Relaxed structures: P-4m2 AlGaAs2(001) [zincblende (100)] on Fm-3m NiO(100)

2 cells of AlGaAs2(001) on 2 of NiO(100), with [110] along [01-1]; the film is strained by +3.9% and +3.7% in the plane and −3.7% along its normal. The learned potential PET-MAD placed the film on the substrate, for up to three pairs of terminations. DFT then relaxed up to 6 Å on each side of the interface, with the rest of the substrate held and the rest of the film rigid, and the same atoms of each slab alone.

The interface (8 Al, 16 As, 8 Ga, 36 Ni and 36 O atoms), relaxed in r2SCAN+rVV10:
104
Lattice="0 5.8625 0 -5.8727 0 0 0 0 53.76" pbc="T T F"
O -4.407 1.442 7.405
O -1.47 1.442 7.405
Ni -2.939 2.907 7.419
Ni -0.003 2.907 7.419
O -4.407 4.373 7.405
O -1.471 4.373 7.405
Ni -2.939 5.839 7.417
Ni -0.003 5.839 7.417
Ni -4.407 1.441 9.515
Ni -1.471 1.441 9.515
O -2.939 2.906 9.537
O -0.003 2.906 9.537
Ni -4.407 4.372 9.515
Ni -1.471 4.372 9.515
O -2.938 5.838 9.534
O -0.002 5.838 9.534
O -4.405 1.441 11.637
O -1.469 1.441 11.637
Ni -2.937 2.906 11.619
Ni -0.001 2.906 11.619
O -4.406 4.372 11.637
O -1.469 4.372 11.637
Ni -2.938 5.838 11.618
Ni -0.001 5.838 11.618
Ni -4.404 1.44 13.728
Ni -1.468 1.44 13.728
O -2.936 2.906 13.728
O 0 2.906 13.728
Ni -4.404 4.371 13.728
Ni -1.468 4.371 13.728
O -2.936 5.837 13.728
O 0 5.837 13.728
O -4.404 1.445 15.803
O -1.468 1.445 15.803
Ni -2.936 2.911 15.803
Ni 0 2.911 15.803
O -4.404 4.376 15.803
O -1.468 4.376 15.803
Ni -2.936 5.842 15.803
Ni 0 5.842 15.803
Ni -4.404 1.45 17.877
Ni -1.468 1.45 17.877
O -2.936 2.916 17.877
O 0 2.916 17.877
Ni -4.404 4.382 17.877
Ni -1.468 4.382 17.877
O -2.936 5.847 17.877
O 0 5.847 17.877
O -4.404 1.452 19.959
O -1.467 1.452 19.961
Ni -2.933 2.92 19.964
Ni -0.001 2.92 19.975
O -4.403 4.384 19.961
O -1.467 4.383 19.971
Ni -2.933 5.847 19.976
Ni -0.001 5.847 19.963
Ni -4.403 1.458 22.02
Ni -1.465 1.458 22.065
O -2.914 2.938 22.055
O -0.013 2.939 22.064
Ni -4.4 4.388 22.068
Ni -1.465 4.391 22.062
O -2.918 5.839 22.066
O -0.017 5.831 22.054
O -4.401 1.459 24.001
Ni -5.831 0.042 24.086
O -1.465 1.46 24.087
Ni -2.976 2.883 24.092
O -4.402 4.391 24.088
Ni -2.982 0.043 24.252
Ni -5.822 2.871 24.25
O -1.467 4.388 24.337
Ga -1.46 4.388 26.286
As -3.071 0.135 26.887
As -5.723 2.778 26.885
Al -1.46 1.456 28.304
Al -4.397 4.386 28.302
As -2.924 2.925 29.684
As -5.869 5.847 29.684
Ga -4.396 1.454 31.059
Ga -1.46 4.385 31.067
As -5.864 2.92 32.437
As -2.928 5.851 32.437
Al -1.462 1.455 33.794
Al -4.398 4.386 33.794
As -2.929 2.921 35.152
As -5.866 5.852 35.152
Ga -4.397 1.452 36.525
Ga -1.461 4.383 36.525
As -5.864 2.92 37.898
As -2.928 5.851 37.898
Al -1.462 1.455 39.255
Al -4.398 4.386 39.255
As -2.929 2.921 40.613
As -5.866 5.852 40.613
Ga -4.397 1.452 41.986
Ga -1.461 4.383 41.986
As -5.865 2.919 43.353
As -2.927 5.851 43.351
Al -1.463 1.457 44.731
Al -4.4 4.389 44.728
Ga -4.396 1.455 46.197
As -2.776 3.079 46.17
As -0.149 5.699 46.167

The strained slab of P-4m2 AlGaAs2(001) [zincblende (100)] alone (8 Al, 16 As and 8 Ga atoms), relaxed in r2SCAN+rVV10:
32
Lattice="0 5.8625 0 -5.8727 0 0 0 0 33.6" pbc="T T F"
As -3.08 0.136 7.142
As -5.711 2.76 7.142
Ga -1.461 4.378 7.081
Al -1.459 1.448 8.596
Al -4.396 4.38 8.595
As -2.93 2.911 9.973
As -5.86 5.849 9.973
Ga -4.395 1.449 11.345
Ga -1.459 4.381 11.34
As -5.864 2.915 12.713
As -2.927 5.846 12.713
Al -1.461 1.45 14.07
Al -4.397 4.381 14.07
As -2.929 2.916 15.429
As -5.865 5.847 15.429
Ga -4.396 1.447 16.801
Ga -1.46 4.378 16.801
As -5.864 2.915 18.174
As -2.927 5.846 18.174
Al -1.461 1.45 19.532
Al -4.397 4.381 19.532
As -2.929 2.916 20.89
As -5.865 5.847 20.89
Ga -4.396 1.447 22.263
Ga -1.46 4.378 22.263
As -5.864 2.914 23.63
As -2.926 5.847 23.628
Al -1.462 1.453 25.008
Al -4.399 4.385 25.004
As -2.776 3.074 26.447
As -0.148 5.694 26.444
Ga -4.395 1.451 26.474
